Relaxed point defects in NaBSi3O8 (P-1)

Each is one defect in a periodic cell, named by the atoms that it adds and removes. Nearby atoms may have rearranged, and its site needn't be the most stable one. Unless it was free, the lattice is the bulk crystal's, which may come from another functional.

O in place of one Si atom (B8Na8O65Si23, charge -2), loosely relaxed in r2SCAN+rVV10:
104
Lattice="8.6643 2.7582 -6.0788 1.8323 -9.2312 6.0996 0.0107 -10.1094 -6.0291" pbc="T T T"
O 7.839 -6.248 -9.834
O 8.279 -11.065 -8.365
O 5.736 -9.228 -8.341
Si 7.886 -6.12 -8.227
O 7.618 -4.614 -7.713
O 9.708 -13.634 -7.505
O 4.087 -7.592 -7.464
O 6.911 -7.185 -7.546
B 6.297 -4.069 -7.392
O 8.565 -1.232 -7.372
B 9.228 -10.568 -7.35
O 9.288 -9.096 -7.319
Na 6.297 -11.136 -7.012
Si 5.599 -7.968 -6.951
O 8.617 -10.965 -6.069
O 9.132 -15.718 -6.014
O 5.958 -4.272 -5.984
O 5.987 -9.139 -5.882
O 5.363 -6.748 -5.671
Na 5.121 -2.158 -5.412
Na 0.975 -8.943 -5.2
Na 8.243 -8.737 -5.239
Si 6.192 -5.555 -5.029
O 7.73 -6.098 -4.916
O 3.23 -12.661 -4.798
O 5.409 -11.062 -4.761
Si 1.768 -11.948 -4.745
Si 9.103 -11.737 -4.749
O 2.187 -7.295 -4.73
B 8.652 -16.039 -4.636
B 5.569 -9.592 -4.56
O 2.509 -4.69 -4.649
O 6.801 1.839 -4.637
O 8.454 -2.658 -4.463
O 7.337 -15.484 -4.364
O 8.032 -12.91 -4.447
O 5.513 -13.676 -4.304
O 6.655 -0.722 -4.293
Si 1.596 -5.965 -4.209
Si 4.659 -12.298 -4.096
Si 9.116 -5.862 -4.14
O 4.278 -9.117 -4.026
Si 8.195 -1.153 -3.926
Si 5.91 0.721 -3.886
Si 7.045 -14.01 -3.787
O 3.458 -2.643 -3.816
O 9.073 -10.615 -3.565
O 6.637 -9.269 -3.605
O 5.837 -4.957 -3.559
O 1.737 -10.941 -3.478
O 4.461 -7.763 -3.538
O 4.447 -12.097 -2.524
O 1.394 -5.823 -2.547
O 8.91 -5.811 -2.538
O 7.087 -13.915 -2.17
O 3.984 -7.756 -2.176
Si 3.516 -2.585 -2.215
Si 2.122 -15.361 -2.06
Si 8.944 -10.626 -1.962
Si 6.589 -8.988 -2.019
Si 5.741 -4.517 -2.018
Si 4.466 -17.162 -1.897
Si 1.526 -10.704 -1.889
O 5.046 -3.037 -1.813
O 0.757 -9.274 -1.689
O 3.617 -15.802 -1.593
O 3.273 -1.106 -1.617
O 1.885 -13.87 -1.51
O 8.136 -9.273 -1.514
O 6.294 -7.488 -1.516
O 2.48 -3.61 -1.523
O 8.079 -11.846 -1.44
Si 1.348 -4.74 -1.354
B 1.942 -0.572 -1.357
O 3.751 -18.452 -1.288
O 5.598 -10.042 -1.258
B 4.94 -7.062 -1.265
Si 8.717 -4.784 -1.294
O 7.186 -4.273 -1.326
Si 4.424 -11.164 -1.211
O 4.833 -5.589 -1.247
O 2.949 -10.486 -1.141
Na 2.115 -7.63 -0.93
Na 9.694 -7.826 -0.646
Na 5.404 -14.66 -0.433
O 4.773 -12.123 0.012
O 4.373 -7.454 0.023
O 1.67 -5.503 0.025
O 1.436 -0.966 -0.017
Na 3.923 -5.186 0.893
O 1.915 -15.061 1.249
B 4.291 -12.5 1.362
O 6.323 -8.725 1.419
Si 4.793 -8.225 1.356
O 1.253 -7.366 1.364
B 1.151 -5.893 1.355
O 0.573 -2.919 1.396
O 3.829 -9.492 1.514
O 2.957 -11.972 1.642
O 1.259 -10.01 1.649
Si 2.741 -10.48 2.176
O 2.081 -5.326 2.352
O 4.507 -7.131 2.51
O 2.77 -10.335 3.784

O in place of one Si atom (B8Na8O65Si23, charge -4), loosely relaxed in r2SCAN+rVV10:
104
Lattice="8.6643 2.7582 -6.0788 1.8323 -9.2312 6.0996 0.0107 -10.1094 -6.0291" pbc="T T T"
O 7.912 -6.362 -9.825
O 5.709 -9.068 -8.466
O 8.308 -10.974 -8.372
Si 7.911 -6.143 -8.216
O 7.512 -4.644 -7.785
O 9.832 -13.665 -7.549
O 6.96 -7.193 -7.457
O 4.125 -7.485 -7.428
B 6.217 -4.105 -7.365
B 9.234 -10.558 -7.309
O 8.377 -1.164 -7.279
O 9.273 -9.09 -7.208
Na 6.426 -11.519 -7.085
Si 5.62 -8.004 -6.959
O 8.616 -11.043 -6.056
O 5.903 -9.352 -6.082
O 9 -15.489 -5.979
O 1.468 -10.942 -6.012
O 5.873 -4.402 -5.972
O 5.439 -6.927 -5.49
Na 0.848 -8.7 -5.388
Na 5.066 -2.158 -5.405
Na 8.188 -8.689 -5.212
O 5.576 -11.374 -4.95
O 7.784 -6.057 -4.949
Si 6.203 -5.623 -4.944
O 3.195 -12.635 -4.817
B 5.587 -9.879 -4.773
O 6.805 1.854 -4.809
Si 1.754 -11.874 -4.738
Si 9.043 -11.858 -4.738
O 2.335 -4.742 -4.683
B 8.65 -16.017 -4.632
O 7.94 -13.006 -4.455
O 8.455 -2.6 -4.411
O 4.271 -9.47 -4.28
O 2.17 -7.358 -4.306
O 6.653 -0.68 -4.291
O 5.41 -13.851 -4.242
O 7.38 -15.568 -4.12
Si 4.657 -12.395 -4.14
Si 1.466 -5.981 -4.118
Si 9.102 -5.798 -4.072
Si 5.91 0.784 -3.984
Si 8.201 -1.086 -3.928
O 6.616 -9.531 -3.812
O 3.434 -2.77 -3.792
Si 6.96 -14.08 -3.729
O 9.105 -10.793 -3.523
O 5.972 -4.945 -3.5
O 1.728 -10.986 -3.39
O 4.421 -9.366 -2.824
O 4.481 -12.101 -2.569
O 8.79 -5.783 -2.471
O 1.143 -5.7 -2.528
Si 6.19 -9.129 -2.267
Na 3.013 -7.656 -2.257
Si 3.438 -2.671 -2.176
Si 2.168 -15.317 -2.081
O 6.955 -13.863 -2.128
Si 4.547 -17.1 -1.965
Si 8.782 -10.614 -1.947
O 6.042 -7.573 -1.917
Si 5.703 -4.661 -1.877
Si 1.515 -10.709 -1.81
O 4.325 -5.782 -1.836
O 0.787 -9.254 -1.658
O 7.9 -9.28 -1.724
O 4.882 -3.2 -1.651
O 3.247 -1.144 -1.653
O 3.674 -15.757 -1.616
O 7.239 -3.802 -1.598
O 1.899 -13.853 -1.468
O 2.261 -3.536 -1.496
B 1.965 -0.53 -1.352
O 3.864 -18.395 -1.33
O 8.022 -11.877 -1.344
Si 1.159 -4.687 -1.282
Si 8.6 -4.612 -1.321
Si 4.42 -11.196 -1.224
B 5.243 -6.691 -1.106
O 2.923 -10.585 -1.032
O 5.677 -10.175 -1.044
Na 9.399 -7.66 -0.91
O 6.13 -5.652 -0.573
Na 5.436 -14.541 -0.433
O 4.434 -7.451 -0.107
O 4.701 -12.223 0
O 1.575 -5.48 0.044
Na 3.856 -5.173 0.652
O 1.837 -15.277 1.206
O 6.327 -8.706 1.345
Si 4.808 -8.175 1.268
B 4.226 -12.534 1.357
B 1.146 -5.845 1.393
O 0.557 -2.853 1.365
O 3.831 -9.421 1.525
O 1.272 -7.289 1.546
O 2.942 -11.912 1.686
O 1.25 -9.953 1.726
Si 2.745 -10.407 2.199
O 2.118 -5.204 2.333
O 4.588 -7.066 2.444
O 2.748 -10.233 3.811

O in place of one Si atom (B8Na8O65Si23, charge +1, atomic moments summing to 0.9 μB), loosely relaxed in r2SCAN+rVV10:
104
Lattice="8.6643 2.7582 -6.0788 1.8323 -9.2312 6.0996 0.0107 -10.1094 -6.0291" pbc="T T T"
O 7.758 -6.388 -9.825
O 5.679 -9.417 -8.544
O 8.301 -11.027 -8.352
Si 7.812 -6.202 -8.224
O 7.495 -4.715 -7.711
O 6.788 -7.237 -7.503
B 9.304 -10.578 -7.364
B 6.195 -4.176 -7.429
O 9.872 -13.64 -7.33
O 9.359 -9.116 -7.294
Si 5.669 -8.368 -7.305
O 8.565 -1.286 -7.27
O 4.197 -7.679 -7.227
Na 6.583 -11.47 -6.856
O 8.752 -10.996 -6.051
O 5.68 -4.543 -6.072
O 6.057 -9.211 -6.005
Na 8.256 -8.731 -5.304
Na 0.694 -8.633 -5.343
Na 5.334 -2.337 -5.343
O 3.211 -12.558 -4.874
Si 9.134 -11.936 -4.816
Si 1.751 -11.846 -4.753
O 5.521 -11.155 -4.806
O 7.511 -6.123 -4.847
Si 6.046 -5.431 -4.79
O 6.703 1.771 -4.758
B 8.564 -16.101 -4.674
B 5.609 -9.699 -4.697
O 7.952 -12.992 -4.579
O 4.902 -6.562 -4.648
O 7.256 -15.562 -4.374
O 5.435 -13.728 -4.363
O 2.434 -7.606 -4.417
O 9.769 -7.204 -4.394
O 8.56 -2.648 -4.386
O 6.731 -0.81 -4.4
O 4.332 -9.16 -4.261
O 2.425 -4.993 -4.264
Si 4.644 -12.317 -4.152
Si 8.947 -5.796 -4.17
Si 5.893 0.565 -4.108
Si 6.967 -14.067 -3.871
Si 3.989 -7.65 -3.855
O 1.708 -5.913 -3.912
Si 8.269 -1.137 -3.916
O 3.54 -2.567 -3.834
O 6.653 -9.296 -3.73
O 9.356 -11.002 -3.513
O 1.756 -10.877 -3.466
O 5.994 -4.429 -3.514
O 4.436 -12.132 -2.552
O 8.771 -5.58 -2.585
O 6.992 -13.888 -2.268
O 4.006 -7.349 -2.285
O 1.407 -6.083 -2.162
Si 3.475 -2.499 -2.178
Si 6.643 -9.024 -2.137
Si 2.244 -15.397 -2.016
Si 4.6 -17.144 -1.858
Si 8.995 -10.788 -1.942
Si 1.515 -10.684 -1.89
Si 5.836 -4.263 -1.913
O 8.184 -9.383 -1.684
O 6.33 -7.516 -1.672
O 2.438 -3.634 -1.7
O 4.978 -2.882 -1.682
O 3.117 -1.033 -1.671
O 3.785 -15.755 -1.565
O 1.953 -13.877 -1.59
O 0.677 -9.308 -1.642
O 5.593 -10.025 -1.389
O 3.725 -18.34 -1.27
O 8.071 -11.936 -1.33
Si 4.416 -11.108 -1.318
B 5.036 -6.944 -1.313
Si 8.709 -4.666 -1.254
B 1.823 -0.458 -1.324
O 2.965 -10.396 -1.182
O 5.09 -5.48 -1.213
Si 1.368 -4.726 -1.22
O 7.266 -3.914 -1.231
Na 2.28 -7.808 -0.803
Na 5.362 -14.342 -0.708
Na 9.628 -7.861 -0.669
O 4.753 -12.012 0.021
O 4.519 -7.386 0.001
O 9.024 -5.611 -0.005
O 1.352 -0.844 0.006
O 1.811 -5.401 0.156
O 1.865 -15.538 0.926
Na 4.013 -5.24 0.912
O 1.132 -7.396 1.21
B 4.362 -11.851 1.337
O 6.287 -8.957 1.287
Si 4.86 -8.185 1.334
B 1.206 -5.943 1.406
O 0.613 -2.876 1.411
O 3.683 -9.265 1.552
O 3.045 -11.722 1.68
Si 2.606 -10.252 2.239
O 2.198 -5.587 2.433
O 4.837 -7.135 2.57
O 2.6 -10.155 3.834

O in place of one Si atom (B8Na8O65Si23, charge -1, atomic moments summing to 0.9 μB), loosely relaxed in r2SCAN+rVV10:
104
Lattice="8.6643 2.7582 -6.0788 1.8323 -9.2312 6.0996 0.0107 -10.1094 -6.0291" pbc="T T T"
O 7.851 -6.253 -9.833
O 8.291 -11.053 -8.352
O 5.729 -9.189 -8.352
Si 7.897 -6.116 -8.227
O 7.641 -4.599 -7.735
O 9.69 -13.625 -7.482
O 4.087 -7.544 -7.494
O 6.909 -7.157 -7.523
B 6.317 -4.069 -7.405
B 9.248 -10.564 -7.343
O 9.293 -9.093 -7.306
O 8.558 -1.212 -7.347
Na 6.299 -11.138 -7.041
Si 5.589 -7.96 -6.982
O 8.664 -10.976 -6.054
O 9.147 -15.72 -6.012
O 5.973 -4.302 -6.004
O 5.938 -9.147 -5.907
O 5.336 -6.768 -5.644
Na 5.161 -2.193 -5.383
Na 8.242 -8.733 -5.25
Na 0.939 -8.903 -5.242
Si 6.194 -5.574 -5.034
O 7.727 -6.128 -4.907
O 3.225 -12.677 -4.779
Si 9.148 -11.775 -4.752
O 5.357 -11.042 -4.756
Si 1.769 -11.943 -4.742
O 2.536 -4.71 -4.673
B 8.664 -16.046 -4.639
B 5.55 -9.597 -4.606
O 6.82 1.835 -4.645
O 8.067 -12.934 -4.467
O 2.247 -7.329 -4.541
O 7.346 -15.497 -4.368
O 8.447 -2.648 -4.446
O 5.532 -13.665 -4.321
O 6.648 -0.717 -4.27
Si 4.654 -12.309 -4.088
Si 1.617 -5.92 -4.141
Si 9.113 -5.875 -4.13
O 4.182 -9.134 -4.039
Si 8.195 -1.14 -3.914
Si 5.911 0.735 -3.896
Si 7.061 -14.017 -3.806
O 3.473 -2.667 -3.801
O 9.127 -10.661 -3.562
O 6.57 -9.233 -3.634
O 4.212 -7.807 -3.582
O 5.828 -4.964 -3.568
O 1.747 -10.94 -3.471
O 4.47 -12.123 -2.51
O 1.414 -5.774 -2.51
O 8.914 -5.818 -2.53
O 7.109 -13.909 -2.19
O 3.9 -7.808 -2.217
Si 3.527 -2.577 -2.2
Si 2.114 -15.363 -2.044
Si 8.952 -10.629 -1.962
Si 6.576 -8.998 -2.039
Si 5.736 -4.523 -2.028
Si 4.473 -17.148 -1.931
Si 1.531 -10.706 -1.883
O 5.053 -3.044 -1.805
O 0.765 -9.274 -1.685
O 3.606 -15.814 -1.564
O 8.128 -9.264 -1.569
O 6.245 -7.485 -1.593
O 3.3 -1.09 -1.619
O 1.903 -13.866 -1.502
O 2.482 -3.579 -1.486
O 8.082 -11.843 -1.431
B 1.967 -0.562 -1.355
O 3.782 -18.438 -1.293
O 5.593 -10.041 -1.27
B 4.929 -7.037 -1.276
O 4.791 -5.602 -1.286
Si 8.712 -4.791 -1.289
Si 1.349 -4.699 -1.301
O 7.171 -4.311 -1.313
Si 4.431 -11.177 -1.206
O 2.959 -10.499 -1.138
Na 2.063 -7.637 -0.839
Na 9.712 -7.834 -0.652
Na 5.453 -14.536 -0.553
O 4.798 -12.125 0.023
O 4.357 -7.489 -0.029
O 1.463 -0.943 -0.009
O 1.669 -5.492 0.054
Na 3.903 -5.154 0.902
O 1.966 -15.151 1.26
Si 4.79 -8.224 1.332
B 4.315 -12.496 1.367
O 6.326 -8.699 1.399
O 1.232 -7.368 1.372
B 1.138 -5.892 1.381
O 0.565 -2.906 1.393
O 3.839 -9.496 1.505
O 2.981 -11.983 1.654
O 1.27 -10.019 1.658
Si 2.755 -10.484 2.181
O 2.076 -5.34 2.372
O 4.492 -7.113 2.473
O 2.797 -10.33 3.788

O in place of one Si atom (B8Na8O65Si23, charge -3, atomic moments summing to 0.9 μB), loosely relaxed in r2SCAN+rVV10:
104
Lattice="8.6643 2.7582 -6.0788 1.8323 -9.2312 6.0996 0.0107 -10.1094 -6.0291" pbc="T T T"
O 7.924 -6.367 -9.834
O 5.698 -9.059 -8.476
O 8.322 -10.972 -8.353
Si 7.915 -6.133 -8.231
O 7.502 -4.634 -7.807
O 9.828 -13.664 -7.544
O 6.972 -7.186 -7.467
O 4.13 -7.497 -7.42
B 6.212 -4.107 -7.361
B 9.26 -10.549 -7.305
O 9.316 -9.076 -7.222
O 8.391 -1.144 -7.246
Na 6.475 -11.589 -7.067
Si 5.638 -8.011 -6.995
O 5.967 -9.351 -6.094
O 9.007 -15.494 -5.978
O 1.464 -10.955 -6.025
O 8.643 -11.004 -6.036
O 5.876 -4.436 -5.977
O 5.45 -6.962 -5.486
Na 0.857 -8.693 -5.383
Na 5.129 -2.252 -5.315
Na 8.21 -8.671 -5.238
O 5.429 -11.313 -4.962
O 7.789 -6.081 -4.936
Si 6.207 -5.652 -4.939
O 3.157 -12.68 -4.815
Si 1.73 -11.889 -4.751
B 5.61 -9.87 -4.824
O 6.799 1.855 -4.808
Si 9.059 -11.843 -4.729
O 2.344 -4.758 -4.679
B 8.655 -16.013 -4.637
O 7.915 -12.96 -4.468
O 4.215 -9.327 -4.407
O 8.453 -2.606 -4.396
O 5.418 -13.83 -4.265
O 6.645 -0.692 -4.267
O 2.162 -7.378 -4.223
O 7.391 -15.543 -4.119
Si 4.611 -12.421 -4.147
Si 1.471 -5.986 -4.091
Si 9.111 -5.813 -4.065
Si 5.906 0.779 -3.993
Si 8.196 -1.095 -3.908
O 6.558 -9.549 -3.794
O 3.432 -2.792 -3.763
Si 6.967 -14.058 -3.733
O 9.101 -10.787 -3.5
O 5.955 -4.967 -3.499
O 1.745 -10.966 -3.421
O 4.214 -9.07 -3.105
O 4.441 -12.082 -2.589
O 8.803 -5.804 -2.464
O 1.137 -5.672 -2.509
Si 6.341 -9.107 -2.238
Si 2.173 -15.325 -2.075
O 6.94 -13.827 -2.133
Si 3.452 -2.675 -2.148
Si 4.554 -17.111 -1.97
Na 2.74 -7.552 -1.991
O 5.963 -7.597 -1.986
Si 8.818 -10.632 -1.919
Si 5.706 -4.682 -1.873
Si 1.528 -10.688 -1.841
O 4.297 -5.78 -1.816
O 7.948 -9.269 -1.707
O 0.798 -9.235 -1.668
O 3.682 -15.769 -1.619
O 7.238 -3.828 -1.591
O 4.895 -3.215 -1.633
O 3.272 -1.143 -1.637
O 1.918 -13.857 -1.46
O 2.27 -3.523 -1.456
B 1.982 -0.533 -1.358
O 3.874 -18.403 -1.327
O 8.026 -11.866 -1.3
Si 1.171 -4.672 -1.255
Si 8.608 -4.626 -1.322
Si 4.415 -11.254 -1.203
O 5.607 -10.162 -1.217
O 2.967 -10.528 -1.108
B 5.203 -6.702 -1.119
Na 9.517 -7.667 -0.859
O 6.139 -5.71 -0.6
Na 5.457 -14.6 -0.395
O 4.42 -7.476 -0.121
O 4.742 -12.22 0.025
O 1.573 -5.5 0.051
Na 3.846 -5.194 0.669
O 1.844 -15.279 1.229
O 6.335 -8.719 1.31
Si 4.812 -8.191 1.258
B 4.236 -12.554 1.389
B 1.144 -5.855 1.408
O 0.526 -2.847 1.371
O 3.848 -9.449 1.497
O 1.273 -7.3 1.551
O 2.95 -11.928 1.672
O 1.264 -9.965 1.721
Si 2.759 -10.421 2.19
O 2.117 -5.211 2.34
O 4.599 -7.088 2.438
O 2.778 -10.245 3.797

O in place of one B atom (B7Na8O65Si24, charge +1, atomic moments summing to 1.7 μB), loosely relaxed in r2SCAN+rVV10:
104
Lattice="8.6643 2.7582 -6.0788 1.8323 -9.2312 6.0996 0.0107 -10.1094 -6.0291" pbc="T T T"
O 7.747 -6.424 -9.772
O 5.716 -9.351 -8.67
O 8.363 -11.036 -8.39
Si 7.809 -6.202 -8.178
O 7.514 -4.704 -7.687
O 9.877 -13.612 -7.424
B 9.36 -10.592 -7.373
Si 5.639 -8.342 -7.445
O 6.783 -7.241 -7.415
B 6.203 -4.168 -7.382
O 9.337 -9.134 -7.259
O 8.512 -1.261 -7.293
O 4.156 -7.778 -7.22
Na 6.842 -11.767 -6.957
O 8.854 -11.092 -6.068
O 6.088 -9.332 -6.125
O 9.095 -15.606 -5.989
O 5.705 -4.567 -6.044
O 4.999 -10.103 -5.665
Na 5.138 -2.319 -5.315
Na 0.806 -8.736 -5.239
O 5.632 -11.228 -5.095
Na 8.27 -8.916 -5.093
O 3.242 -12.457 -4.853
O 6.743 1.786 -4.869
Si 1.72 -11.86 -4.769
O 7.58 -6.103 -4.837
Si 6.082 -5.491 -4.789
B 8.585 -16.087 -4.689
Si 9.207 -11.921 -4.743
O 5.015 -6.711 -4.735
O 2.444 -4.685 -4.726
O 8.059 -13.044 -4.573
O 7.266 -15.571 -4.363
O 5.507 -13.642 -4.373
O 9.804 -7.274 -4.387
O 8.545 -2.707 -4.394
O 6.759 -0.809 -4.45
O 2.466 -7.278 -4.336
Si 4.663 -12.28 -4.152
Si 5.923 0.577 -4.234
Si 1.618 -5.886 -4.077
Si 9.017 -5.86 -4.128
Si 8.289 -1.181 -3.953
Si 7.024 -14.064 -3.855
O 4.3 -9.172 -3.794
Si 4.006 -7.553 -3.799
O 3.422 -2.678 -3.787
O 6.475 -9.024 -3.571
O 1.652 -10.896 -3.473
O 9.105 -10.864 -3.508
O 5.92 -4.58 -3.463
O 4.601 -11.935 -2.609
O 1.385 -5.735 -2.488
O 8.818 -5.686 -2.527
O 7.023 -13.903 -2.252
O 4.024 -7.145 -2.248
Si 3.461 -2.501 -2.181
Si 2.258 -15.379 -2.084
Si 6.546 -8.904 -1.953
Si 4.547 -17.196 -1.874
Si 1.491 -10.708 -1.873
Si 8.906 -10.734 -1.899
Si 5.812 -4.267 -1.892
O 5.002 -2.855 -1.707
O 3.169 -1.001 -1.663
O 3.788 -15.772 -1.604
O 2.02 -13.855 -1.615
O 0.673 -9.312 -1.621
O 8.101 -9.329 -1.61
O 2.444 -3.534 -1.456
O 6.316 -7.401 -1.433
B 1.84 -0.497 -1.362
O 3.663 -18.363 -1.252
O 8.045 -11.93 -1.278
Si 1.332 -4.679 -1.252
Si 8.75 -4.654 -1.278
O 7.286 -3.932 -1.283
Si 4.425 -11.084 -1.23
O 2.942 -10.429 -1.208
O 5.536 -9.925 -1.204
B 5.01 -6.843 -1.176
O 5.07 -5.39 -1.04
Na 2.214 -7.721 -0.805
Na 9.6 -7.71 -0.845
Na 5.321 -14.272 -0.685
O 4.727 -12.076 -0.007
O 1.337 -0.876 -0.02
O 4.4 -7.359 0.056
O 1.714 -5.518 0.055
Na 3.932 -5.167 0.905
O 6.303 -8.925 1.212
O 2.007 -15.391 1.318
Si 4.821 -8.259 1.31
O 1.212 -7.438 1.304
B 4.249 -12.442 1.357
B 1.205 -5.971 1.366
O 0.675 -2.965 1.372
O 3.723 -9.416 1.471
O 2.927 -11.929 1.655
Si 2.665 -10.425 2.167
O 2.209 -5.492 2.353
O 4.805 -7.244 2.579
O 2.686 -10.239 3.77

O in place of one B atom (B7Na8O65Si24, charge +3), loosely relaxed in r2SCAN+rVV10:
104
Lattice="8.6643 2.7582 -6.0788 1.8323 -9.2312 6.0996 0.0107 -10.1094 -6.0291" pbc="T T T"
O 7.748 -6.448 -9.757
O 5.723 -9.351 -8.647
O 8.358 -11.058 -8.402
Si 7.808 -6.212 -8.163
O 7.518 -4.696 -7.707
O 9.891 -13.614 -7.422
B 9.358 -10.6 -7.407
Si 5.63 -8.325 -7.438
O 6.789 -7.243 -7.371
B 6.214 -4.146 -7.4
O 9.319 -9.144 -7.305
O 8.485 -1.211 -7.333
O 4.152 -7.757 -7.209
Na 6.864 -11.782 -6.952
O 8.877 -11.103 -6.097
O 6.037 -9.344 -6.087
O 5.739 -4.522 -6.051
O 9.1 -15.614 -5.977
O 4.968 -10.158 -5.694
Na 5.145 -2.32 -5.313
Na 8.416 -8.945 -5.15
Na 0.793 -8.747 -5.239
O 5.624 -11.226 -5.071
O 3.236 -12.492 -4.866
O 6.76 1.772 -4.869
Si 9.223 -11.962 -4.789
Si 1.719 -11.869 -4.771
O 7.59 -6.098 -4.819
Si 6.119 -5.433 -4.794
B 8.596 -16.106 -4.686
O 5.029 -6.646 -4.746
O 2.458 -4.722 -4.684
O 8.057 -13.063 -4.609
O 5.511 -13.662 -4.371
O 9.823 -7.272 -4.382
O 8.528 -2.712 -4.394
O 6.742 -0.817 -4.449
O 7.275 -15.595 -4.345
O 2.49 -7.314 -4.298
Si 5.928 0.579 -4.216
Si 4.644 -12.326 -4.144
Si 1.596 -5.914 -4.063
Si 9.031 -5.861 -4.113
Si 8.271 -1.183 -3.964
Si 7.035 -14.076 -3.864
Si 4.03 -7.412 -3.771
O 3.421 -2.685 -3.783
O 4.6 -9.036 -3.678
O 9.128 -10.89 -3.568
O 1.703 -10.879 -3.487
O 6.018 -8.937 -3.538
O 5.924 -4.557 -3.451
O 4.6 -11.916 -2.62
O 1.339 -5.753 -2.482
O 8.837 -5.699 -2.513
O 7.035 -13.896 -2.26
O 4.013 -7.04 -2.221
Si 3.465 -2.525 -2.169
Si 2.259 -15.38 -2.092
Si 8.905 -10.734 -1.974
Si 4.547 -17.184 -1.871
Si 1.493 -10.714 -1.888
Si 6.476 -8.931 -1.88
Si 5.839 -4.246 -1.88
O 8.038 -9.327 -1.828
O 2.018 -13.848 -1.652
O 5.005 -2.85 -1.686
O 3.176 -1.003 -1.673
O 3.785 -15.764 -1.611
O 0.674 -9.322 -1.621
O 2.433 -3.548 -1.463
O 6.288 -7.407 -1.442
O 8.043 -11.906 -1.318
Si 1.296 -4.672 -1.261
Si 8.768 -4.66 -1.268
O 7.311 -3.925 -1.279
B 1.847 -0.484 -1.347
O 3.676 -18.36 -1.241
Si 4.399 -11.137 -1.204
O 2.933 -10.46 -1.187
O 5.522 -9.971 -1.146
B 4.998 -6.795 -1.131
O 5.115 -5.366 -0.994
Na 9.612 -7.751 -0.854
Na 2.172 -7.71 -0.791
Na 5.363 -14.32 -0.67
O 4.715 -12.143 -0.003
O 1.349 -0.882 -0.024
O 4.391 -7.345 0.062
O 1.673 -5.507 0.051
Na 3.898 -5.143 0.904
O 6.315 -8.893 1.201
O 2.02 -15.443 1.285
Si 4.824 -8.249 1.319
O 1.213 -7.432 1.313
B 4.257 -12.482 1.368
B 1.187 -5.968 1.36
O 0.653 -2.955 1.375
O 3.746 -9.428 1.452
O 2.94 -11.945 1.672
Si 2.686 -10.421 2.153
O 2.191 -5.488 2.344
O 4.798 -7.24 2.583
O 2.72 -10.239 3.763

O in place of one B atom (B7Na8O65Si24, charge -1), loosely relaxed in r2SCAN+rVV10:
104
Lattice="8.6643 2.7582 -6.0788 1.8323 -9.2312 6.0996 0.0107 -10.1094 -6.0291" pbc="T T T"
O 7.867 -6.413 -9.852
O 5.651 -9.26 -8.706
O 8.298 -10.961 -8.388
Si 7.835 -6.157 -8.255
O 7.602 -4.618 -7.799
O 6.671 -7.031 -7.605
O 9.91 -13.659 -7.49
B 9.346 -10.634 -7.383
B 6.286 -4.108 -7.435
O 8.482 -1.14 -7.405
Si 5.759 -8.352 -7.348
O 9.408 -9.181 -7.153
O 4.221 -7.737 -7.183
Na 6.566 -11.332 -6.768
O 6.368 -9.215 -6.224
O 8.885 -11.233 -6.132
O 5.855 -4.462 -6.061
O 9.167 -15.656 -6.032
Na 5.165 -2.3 -5.338
O 4.151 -10.178 -5.121
Na 8.156 -8.877 -5.091
Na 1.055 -8.809 -5.114
O 7.592 -6.14 -4.863
O 6.79 1.766 -4.887
Si 9.297 -12.002 -4.801
O 4.952 -6.538 -4.786
Si 6.127 -5.44 -4.814
O 2.45 -4.666 -4.793
B 8.669 -16.1 -4.716
O 3.178 -12.741 -4.729
Si 1.723 -11.98 -4.744
O 5.32 -11.091 -4.661
O 8.13 -13.087 -4.554
O 7.352 -15.578 -4.369
O 9.832 -7.284 -4.376
O 6.701 -0.816 -4.441
O 5.54 -13.693 -4.345
O 2.641 -7.246 -4.261
O 8.524 -2.721 -4.321
Si 9.021 -5.879 -4.15
Si 5.897 0.612 -4.224
O 3.664 -9.337 -4.139
Si 1.744 -5.923 -4.09
Si 4.59 -12.414 -4.011
Si 7.07 -14.084 -3.851
Si 8.226 -1.184 -3.929
Si 4.348 -7.741 -3.81
O 3.496 -2.765 -3.726
O 9.186 -10.884 -3.624
O 5.943 -8.466 -3.563
O 6.04 -4.516 -3.477
O 1.613 -11.054 -3.426
O 8.804 -5.706 -2.555
O 1.428 -5.655 -2.517
O 4.433 -12.23 -2.429
O 7.071 -13.859 -2.252
O 4.103 -7.339 -2.23
Si 2.293 -15.421 -2.136
Si 8.893 -10.67 -2.053
Si 6.438 -8.805 -2.08
Si 3.504 -2.521 -2.136
O 8.023 -9.279 -1.963
Si 5.864 -4.265 -1.893
Si 4.637 -17.202 -1.81
Si 1.493 -10.759 -1.841
O 1.986 -13.902 -1.713
O 3.209 -1.011 -1.674
O 3.811 -15.788 -1.613
O 0.673 -9.35 -1.64
O 5.04 -2.866 -1.647
O 8.089 -11.859 -1.358
O 5.567 -10.022 -1.432
O 2.45 -3.505 -1.381
Si 8.781 -4.684 -1.291
Si 1.287 -4.621 -1.283
B 1.901 -0.495 -1.316
O 3.751 -18.371 -1.164
Si 4.421 -11.136 -1.223
O 2.957 -10.426 -1.21
O 6.342 -7.434 -1.232
B 5.001 -6.876 -1.16
O 7.315 -3.983 -1.225
O 5.033 -5.405 -1.145
Na 2.208 -7.687 -0.9
Na 9.617 -7.775 -0.845
Na 5.494 -14.456 -0.603
O 1.587 -5.493 0.024
O 1.425 -0.949 0.011
O 4.796 -11.962 0.09
O 4.348 -7.286 0.108
Na 3.838 -5.039 0.761
O 6.289 -8.902 1.165
O 2.109 -15.452 1.307
Si 4.816 -8.219 1.331
O 1.18 -7.444 1.26
O 0.583 -3.01 1.304
B 4.298 -12.441 1.397
B 1.171 -5.974 1.356
O 3.732 -9.397 1.48
O 2.991 -11.912 1.745
Si 2.694 -10.401 2.205
O 2.236 -5.541 2.295
O 4.822 -7.268 2.63
O 2.707 -10.177 3.805
